Relaxed structures: P63/mmc InGaO3(10-12) on I4/mmm CaO2(001)

1 cell of InGaO3(10-12) on 4 of CaO2(001), with [1-210] along [100]; the film is strained by −1.5% and −1.8% in the plane and +1.5% along its normal. The learned potential PET-MAD placed the film on the substrate, for up to three pairs of terminations. DFT then relaxed up to 6 Å on each side of the interface, with the rest of the substrate held and the rest of the film rigid, and the same atoms of each slab alone.

The interface (24 Ca, 14 Ga, 14 In and 90 O atoms), relaxed in r2SCAN+rVV10:
142
Lattice="3.2731 0 0 0 13.0925 0 0 0 51.84" pbc="T T F"
O 3.271 3.264 6.795
O 3.271 6.537 6.795
O 3.271 9.81 6.795
O 3.271 13.084 6.795
Ca 1.634 1.629 7.617
Ca 1.634 4.902 7.617
Ca 1.634 8.175 7.617
Ca 1.634 11.449 7.617
O 0 3.267 8.304
O 0 6.54 8.304
O 0 9.813 8.304
O 0 13.086 8.304
O 1.622 1.641 10.157
O 1.622 4.914 10.157
O 1.622 8.188 10.157
O 1.622 11.461 10.157
Ca 3.264 0.001 10.919
Ca 3.264 3.274 10.919
Ca 3.264 6.547 10.919
Ca 3.264 9.82 10.919
O 1.637 1.637 11.654
O 1.637 4.91 11.654
O 1.637 8.183 11.654
O 1.637 11.456 11.654
O 0 0 13.468
O 0 3.273 13.468
O 0 6.546 13.468
O 0 9.819 13.468
Ca 1.637 1.637 14.22
Ca 1.637 4.91 14.22
Ca 1.637 8.183 14.22
Ca 1.637 11.456 14.22
O 0 0 14.971
O 0 3.273 14.971
O 0 6.546 14.971
O 0 9.819 14.971
O 1.637 1.637 16.785
O 1.637 4.91 16.785
O 1.637 8.183 16.785
O 1.637 11.456 16.785
Ca 0 0 17.536
Ca 0 3.273 17.536
Ca 0 6.546 17.536
Ca 0 9.819 17.536
O 1.637 1.637 18.288
O 1.637 4.91 18.288
O 1.637 8.183 18.288
O 1.637 11.456 18.288
O 0 0 20.102
O 0 3.273 20.102
O 0 6.546 20.102
O 0 9.819 20.102
Ca 1.638 8.244 20.69
Ca 1.637 1.653 20.864
Ca 1.637 4.946 20.859
Ca 1.638 11.508 20.969
O 0.001 0.076 21.595
O 0.001 3.39 21.578
O 0.004 6.735 21.583
O 0.002 9.802 21.603
O 1.633 5.075 23.293
O 1.639 1.672 23.37
O 1.63 11.386 23.377
Ca 0.002 3.31 23.983
Ca 3.269 6.562 24.023
O 1.634 8.312 24.074
Ca 0.001 0.145 24.333
Ca 3.27 10.014 24.299
O 1.64 4.825 24.771
O 1.638 1.815 24.864
O 1.638 11.59 24.855
O 1.632 7.577 25.387
O 3.27 0.009 26.594
O 3.268 9.488 26.65
Ga 1.631 8.731 27.108
O 1.63 4.227 27.24
In 1.633 12.391 27.572
In 3.267 5.514 27.735
O 1.63 6.964 27.928
Ga 1.631 2.766 28.352
O 1.631 1.057 28.967
O 1.631 9.564 28.957
O 3.268 11.827 29.004
O 3.267 3.26 29.13
Ga 3.268 10.085 29.778
O 3.267 5.734 29.898
In 1.63 7.122 30.248
In 3.268 0.418 30.316
O 3.267 8.388 30.743
Ga 3.268 4.012 30.853
O 3.268 2.229 31.599
O 3.268 10.933 31.577
O 1.631 13.077 31.639
O 1.631 4.395 31.674
O 1.63 6.933 32.507
Ga 1.632 11.331 32.488
In 1.632 1.716 32.934
In 3.267 8.262 32.933
Ga 1.631 5.197 33.38
O 1.63 9.594 33.359
O 1.631 3.448 34.225
O 1.632 12.135 34.23
O 3.268 1.206 34.278
O 3.268 5.613 34.272
O 3.266 8.152 35.142
Ga 3.268 12.55 35.122
In 3.268 2.936 35.568
In 1.63 9.481 35.568
Ga 3.268 6.416 36.015
O 3.267 10.813 35.994
O 3.268 0.261 36.864
O 1.632 2.425 36.912
O 3.268 4.667 36.859
O 1.631 6.832 36.907
Ga 1.632 0.676 37.757
O 1.63 9.371 37.776
In 1.632 4.154 38.203
In 3.267 10.7 38.203
Ga 1.631 7.635 38.649
O 1.63 12.032 38.629
O 1.63 1.509 39.445
O 1.63 5.888 39.516
O 3.267 8.037 39.546
O 3.267 3.67 39.566
Ga 3.267 1.887 40.273
O 3.266 10.582 40.395
In 1.63 11.871 40.849
In 3.266 5.472 40.858
O 3.267 0.151 41.17
Ga 3.267 8.845 41.321
O 3.265 2.549 42.055
O 1.63 9.381 42.136
O 1.629 4.802 42.232
O 3.266 7.135 42.162
Ga 1.629 3.097 42.842
O 1.629 12.101 43.163
In 3.266 0.426 43.331
In 1.627 6.571 43.686
Ga 1.63 10.284 43.828
O 1.629 1.658 43.995
O 3.266 10.001 44.515
O 3.262 6.076 44.725

The strained slab of P63/mmc InGaO3(10-12) alone (14 Ga, 14 In and 42 O atoms), relaxed in r2SCAN+rVV10:
70
Lattice="3.2731 0 0 0 13.0925 0 0 0 32" pbc="T T F"
O 3.258 0.241 6.852
O 3.262 9.361 7.045
O 1.625 4.617 7.582
Ga 1.626 9.08 7.728
In 1.622 12.832 7.879
In 3.262 5.853 8.221
O 1.625 7.272 8.396
Ga 1.625 3.179 8.728
O 1.625 1.479 9.346
O 1.625 9.987 9.418
O 3.262 12.232 9.418
O 3.261 3.712 9.521
Ga 3.262 10.524 10.235
O 3.262 6.124 10.386
In 3.262 0.807 10.709
In 1.625 7.499 10.712
O 3.261 8.791 11.167
Ga 3.262 4.391 11.29
O 3.262 2.611 12.005
O 3.262 11.327 12.022
O 1.625 0.383 12.056
O 1.625 4.77 12.12
O 1.624 7.334 12.937
Ga 1.626 11.731 12.917
In 1.626 2.117 13.363
In 3.261 8.663 13.363
Ga 1.625 5.598 13.81
O 1.625 9.995 13.789
O 3.262 1.607 14.707
O 1.625 3.849 14.655
O 3.262 6.013 14.702
O 1.626 12.536 14.659
O 3.26 8.553 15.571
Ga 3.262 12.95 15.552
In 3.262 3.336 15.998
In 1.624 9.882 15.998
Ga 3.262 6.816 16.444
O 3.261 11.214 16.424
O 3.263 0.662 17.294
O 1.626 2.826 17.342
O 3.262 5.068 17.289
O 1.625 7.232 17.336
Ga 1.626 1.077 18.186
O 1.624 9.771 18.206
In 1.626 4.555 18.632
In 3.261 11.101 18.632
Ga 1.625 8.035 19.079
O 1.625 12.433 19.058
O 1.625 1.909 19.875
O 1.624 6.289 19.945
O 3.261 4.071 19.996
O 3.261 8.438 19.976
Ga 3.261 2.288 20.703
O 3.26 10.982 20.824
In 3.26 5.872 21.287
In 1.624 12.271 21.279
O 3.261 0.551 21.6
Ga 3.261 9.246 21.751
O 3.26 2.95 22.485
O 3.26 7.536 22.592
O 1.625 9.782 22.566
O 1.623 5.203 22.662
Ga 1.623 3.498 23.272
O 1.623 12.502 23.593
In 3.26 0.827 23.761
In 1.621 6.972 24.115
Ga 1.624 10.685 24.258
O 1.623 2.058 24.425
O 3.26 10.402 24.945
O 3.256 6.477 25.155
